Relaxed surfaces of HfGe2O6 (C2/c)

Miller indices refer to the conventional cell with roughly a = 10.3 Å, b = 9.4 Å, c = 5.7 Å, beta = 109.5°. A slab's termination, or an adsorbate's site, needn't be the most stable one. Unless it was free, the lattice is the bulk crystal's, which may come from another functional.

A (100) slab (12 Ge, 6 Hf and 36 O atoms), relaxed in r2SCAN with the first 24 atoms held:
54
Lattice="5.6494 0 0 0 9.2965 0 0 0 29.2223" pbc="T T F"
O 0.782 4.066 12.118
O 3.607 5.23 12.118
O 4.673 0.084 12.302
O 1.849 9.213 12.302
O 3.144 2.412 12.413
O 0.319 6.885 12.413
Ge 3.22 0.771 12.948
Ge 0.395 8.526 12.948
Ge 0.731 3.877 13.886
Ge 3.555 5.419 13.886
O 0.807 2.236 14.42
O 3.631 7.06 14.42
O 4.926 4.565 14.532
O 2.102 4.732 14.532
O 3.168 0.582 14.715
O 0.343 8.714 14.715
Hf 1.412 0.995 15.818
Hf 4.237 8.302 15.818
O 5.306 0.582 16.92
O 2.481 8.714 16.92
O 3.548 4.565 17.104
O 0.723 4.732 17.104
O 2.018 2.236 17.215
O 4.843 7.06 17.215
O 5.448 4.275 7.321
O 2.623 5.022 7.321
O 3.39 2.317 7.468
O 0.566 6.98 7.468
Ge 3.857 3.938 7.966
Ge 1.033 5.358 7.966
O 1.219 0.219 8.284
O 4.044 9.078 8.284
Ge 2.789 1.001 8.511
Ge 5.614 8.295 8.511
O 4.016 4.323 9.722
O 1.191 4.973 9.722
O 2.421 1.985 9.903
O 5.245 7.311 9.903
Hf 2.513 3.605 10.996
Hf 5.338 5.691 10.996
Ge 2.092 3.869 17.717
Ge 4.917 5.427 17.717
Ge 5.276 0.791 18.715
Ge 2.451 8.506 18.715
O 3.769 0.174 19.332
O 0.944 9.123 19.332
O 5.414 2.362 19.416
O 2.589 6.935 19.416
O 2.042 4.003 19.467
O 4.867 5.294 19.467
Hf 0.068 3.924 20.651
Hf 2.892 5.372 20.651
O 4.132 4.239 21.695
O 1.307 5.058 21.695

A (110) slab (8 Ge, 4 Hf and 24 O atoms), relaxed in r2SCAN:
36
Lattice="5.6494 0 0 1.699 6.6832 0 0 0 27.6621" pbc="T T F"
O 3.268 0.797 7.365
O 3.757 3.889 7.553
Hf 4.109 5.808 8.098
Ge 3.42 2.312 8.272
O 2.429 6.6 8.596
O 1.876 2.499 9.114
O 4.709 2.126 9.46
Ge 0.614 1.371 9.59
O 4.984 5.802 9.798
O 0.846 0.864 11.245
O 3.423 4.128 11.365
Ge 4.899 5.046 11.354
O 6.272 3.999 11.458
Ge 2.064 4.035 12.441
O 4.836 6.259 12.645
Hf 1.42 0.706 13.085
O 2.11 2.558 13.331
O 2.009 5.509 13.433
O 5.339 1.174 14.229
O 5.238 4.126 14.331
Hf 5.929 5.977 14.577
O 2.513 0.424 15.017
Ge 5.284 2.648 15.221
O 1.076 2.684 16.204
Ge 2.449 1.637 16.308
O 3.925 2.555 16.298
O 6.502 5.82 16.417
O 2.365 0.881 17.864
Ge 6.734 5.312 18.072
O 2.64 4.557 18.202
O 5.472 4.184 18.548
O 4.92 0.083 19.066
Ge 3.929 4.371 19.391
Hf 3.24 0.875 19.564
O 3.592 2.794 20.109
O 4.081 5.886 20.297

A (100) slab (12 Ge, 6 Hf and 36 O atoms), relaxed in r2SCAN:
54
Lattice="5.6494 0 0 0 9.2965 0 0 0 31.6356" pbc="T T F"
O 4.973 4.412 7.425
O 2.148 4.885 7.425
Ge 3.501 4.208 8.343
Ge 0.676 5.089 8.343
O 3.097 2.79 9.273
O 0.272 6.507 9.273
O 0.778 4.13 9.866
O 3.602 5.166 9.866
Hf 2.483 3.703 11.006
Hf 5.308 5.594 11.006
O 0.753 4.183 12.226
O 3.577 5.113 12.226
O 4.726 0.242 12.269
O 2.971 2.346 12.325
O 0.146 6.951 12.325
O 1.901 9.055 12.269
Ge 3.191 0.743 12.909
Ge 0.366 8.554 12.909
Ge 0.722 3.904 13.971
Ge 3.547 5.393 13.971
O 0.766 2.24 14.447
O 3.591 7.056 14.447
O 4.947 4.618 14.639
O 2.122 4.678 14.639
O 3.146 0.571 14.683
O 0.321 8.725 14.683
Hf 1.412 0.991 15.818
Hf 4.237 8.306 15.818
O 5.328 0.571 16.953
O 3.527 4.618 16.997
O 0.703 4.678 16.997
O 2.504 8.725 16.953
O 2.058 2.24 17.189
O 4.883 7.056 17.189
Ge 2.103 3.904 17.664
Ge 4.927 5.393 17.664
Ge 5.283 0.743 18.727
Ge 2.458 8.554 18.727
O 5.503 2.346 19.31
O 2.678 6.951 19.31
O 3.748 0.242 19.367
O 2.072 4.183 19.41
O 4.897 5.113 19.41
O 0.923 9.055 19.367
Hf 0.342 3.703 20.629
Hf 3.166 5.594 20.629
O 2.047 4.13 21.769
O 4.872 5.166 21.769
O 5.377 2.79 22.363
O 2.552 6.507 22.363
Ge 4.973 4.208 23.293
Ge 2.148 5.089 23.293
O 3.501 4.412 24.21
O 0.676 4.885 24.21

A (11-1) slab (12 Ge, 6 Hf and 36 O atoms), relaxed in r2SCAN:
54
Lattice="6.8958 0 0 -0.7626 7.7259 0 0 0 28.7509" pbc="T T F"
O 1.227 2.559 7.586
O 2.547 5.899 8.151
Ge 0.56 1.416 8.693
O 5.728 1.64 8.827
Hf 1.838 4.104 8.765
O 3.655 3.492 8.947
O 0.081 7.461 8.928
O -0.39 4.353 9.249
Ge 5.213 3.146 9.539
Ge 2.914 6.542 9.754
O 1.274 2.247 10.197
O 3.399 0.453 10.336
Hf -0.401 6.127 10.342
O 4.536 6.207 10.285
O 1.675 5.431 10.461
Ge 2.111 1.139 11.299
O 5.003 2.936 11.256
O 0.226 7.585 11.788
O -0.456 5.157 12.267
O 2.632 2.014 12.698
Ge 5.453 3.758 12.708
O 4.08 4.391 13.575
O 6.231 2.571 13.684
Hf 0.26 6.523 13.695
O 2.22 6.464 13.656
O 5.043 7.077 14.066
Ge 3.718 5.917 14.32
Ge 2.416 1.809 14.431
O 1.09 0.649 14.685
Hf 5.873 1.203 15.056
O 3.913 1.262 15.095
O -0.098 5.155 15.067
O 2.053 3.335 15.176
Ge 0.68 3.968 16.043
O 3.501 5.712 16.053
O 6.589 2.569 16.484
O 5.907 0.141 16.963
O 1.131 4.79 17.495
Ge 4.022 6.587 17.452
O 4.458 2.295 18.29
Hf 6.534 1.599 18.409
O 2.734 7.273 18.415
O 1.597 1.519 18.466
O 4.86 5.479 18.554
Ge 3.219 1.184 18.997
Ge 0.92 4.58 19.212
O 6.523 3.373 19.502
O 6.052 0.265 19.823
O 2.478 4.234 19.804
O 0.405 6.085 19.924
Hf 4.295 3.622 19.986
Ge 5.573 6.31 20.058
O 3.586 1.826 20.6
O 4.906 5.166 21.165

A (310) slab (16 Ge, 8 Hf and 48 O atoms), relaxed in r2SCAN with the first 30 atoms held:
72
Lattice="5.6494 0 0 1.699 14.7485 0 0 0 26.5446" pbc="T T F"
Ge 5.254 1.663 11.195
O 5.33 3.389 11.166
Hf 3.111 6.899 11.435
O 2.422 10.851 11.434
O 5.247 10.693 11.489
Ge 2.43 0.206 11.697
Ge 6.618 11.711 11.821
O 3.801 1.224 12.029
O 0.976 1.066 12.083
Hf 5.936 5.018 12.083
Ge 3.793 10.254 12.323
O 3.717 8.528 12.352
O 1.356 6.868 12.612
O 4.205 13.576 12.736
O 4.18 5.767 12.991
O 6.566 12.108 13.554
O 0.892 4.299 13.808
O 3.741 11.008 13.933
Ge 1.304 7.622 14.222
O 1.38 9.347 14.192
O 5.247 1.903 14.516
O 2.422 2.061 14.461
Hf 4.81 12.857 14.462
Ge 4.129 6.164 14.724
Ge 0.968 2.921 14.848
O 2.675 7.024 15.11
O 5.5 7.182 15.056
Hf 1.986 10.976 15.11
Ge 3.793 1.464 15.35
O 5.416 14.487 15.379
O 3.264 0.028 7.609
O 1.767 9.148 7.586
O 4.247 7.186 7.708
O 2.126 14.122 7.743
Ge 6.14 10.196 8.135
O 0.665 5.261 8.211
O 6.327 11.827 8.21
O 4.471 9.791 8.295
O 3.473 4.635 8.371
Ge 3.269 8.485 8.355
Hf 1.654 0.676 8.461
Ge 4.731 5.776 8.698
O 1.711 2.664 8.936
Hf 6.201 13.876 8.864
Ge 1.907 4.346 9.109
O 5.345 0.894 9.632
O 2.622 7.979 9.851
O 4.21 14.481 10.02
O 4.779 6.15 10.44
O 1.936 5.144 10.726
O 6.551 13.066 10.775
O 4.195 4.81 15.77
O 3.161 12.732 15.818
O 5.967 11.725 16.104
O 0.888 3.394 16.525
O 2.476 9.896 16.694
O 3.703 2.233 16.913
Ge 3.19 13.53 17.435
O 1.687 0.463 17.608
Hf 4.545 3.999 17.68
Ge 6.016 12.099 17.847
Hf 1.744 2.451 18.084
O 6.276 8.085 18.25
Ge 1.828 9.39 18.19
O 1.625 13.241 18.173
O 4.419 6.048 18.334
O 4.432 12.614 18.334
Ge 4.606 7.68 18.409
O 2.971 3.754 18.802
O 6.499 10.69 18.836
O 5.783 3.099 18.935
O 3.33 8.728 18.959
